Relaxed structures: RaMn2Bi2

One point defect at a time was put into RaMn2Bi2: Bi-on-Mn antisite; Bi vacancy; Ra vacancy. The perfect cell has 25 atoms. Its lattice was held, and the atoms relaxed.

RaMn2Bi2 (I4/mmm), spin-polarized, relaxed in PBEsol:
{"group": "I4/mmm", "cell": {"a": 4.434, "c": 14.449}, "sites": [["Bi", "4e", 0, 0, 0.3635], ["Mn", "4d", 0, 0.5, 0.25], ["Ra", "2a", 0, 0, 0]]}

A neutral Bi-on-Mn antisite in RaMn2Bi2 (I4/mmm), 25-atom cell, spin-polarized, relaxed in PBEsol:
{"group": "I-4", "cell": {"a": 9.914, "c": 14.449}, "sites": [["Bi", "2d", 0, 0.5, 0.75], ["Bi", "4e", 0, 0, 0.3658], ["Bi", "8g", 0.0988, 0.2987, 0.1359], ["Bi", "8g", 0.1181, 0.2749, 0.872], ["Mn", "2c", 0, 0.5, 0.25], ["Mn", "8g", 0.0933, 0.7965, 0.2552], ["Mn", "8g", 0.0969, 0.8023, 0.7514], ["Ra", "2a", 0, 0, 0], ["Ra", "8g", 0.0909, 0.3034, 0.507]]}

A neutral Bi vacancy in RaMn2Bi2 (I4/mmm), 25-atom cell, spin-polarized, relaxed in PBEsol:
{"group": "I4", "cell": {"a": 9.914, "c": 14.449}, "sites": [["Bi", "2a", 0, 0, 0.4274], ["Bi", "8c", 0.0981, 0.2937, 0.9391], ["Bi", "8c", 0.1139, 0.3019, 0.6573], ["Mn", "4b", 0, 0.5, 0.0466], ["Mn", "8c", 0.0817, 0.837, 0.0629], ["Mn", "8c", 0.0909, 0.7975, 0.546], ["Ra", "2a", 0, 0, 0.7971], ["Ra", "8c", 0.0994, 0.3043, 0.2994]]}

A neutral Ra vacancy in RaMn2Bi2 (I4/mmm), 25-atom cell, spin-polarized, relaxed in PBEsol:
{"group": "I4/m", "cell": {"a": 9.914, "c": 14.449}, "sites": [["Bi", "4e", 0, 0, 0.3636], ["Bi", "16i", 0.0979, 0.2969, 0.1358], ["Mn", "4d", 0, 0.5, 0.25], ["Mn", "16i", 0.1012, 0.798, 0.2509], ["Ra", "8h", 0.1085, 0.304, 0.5]]}
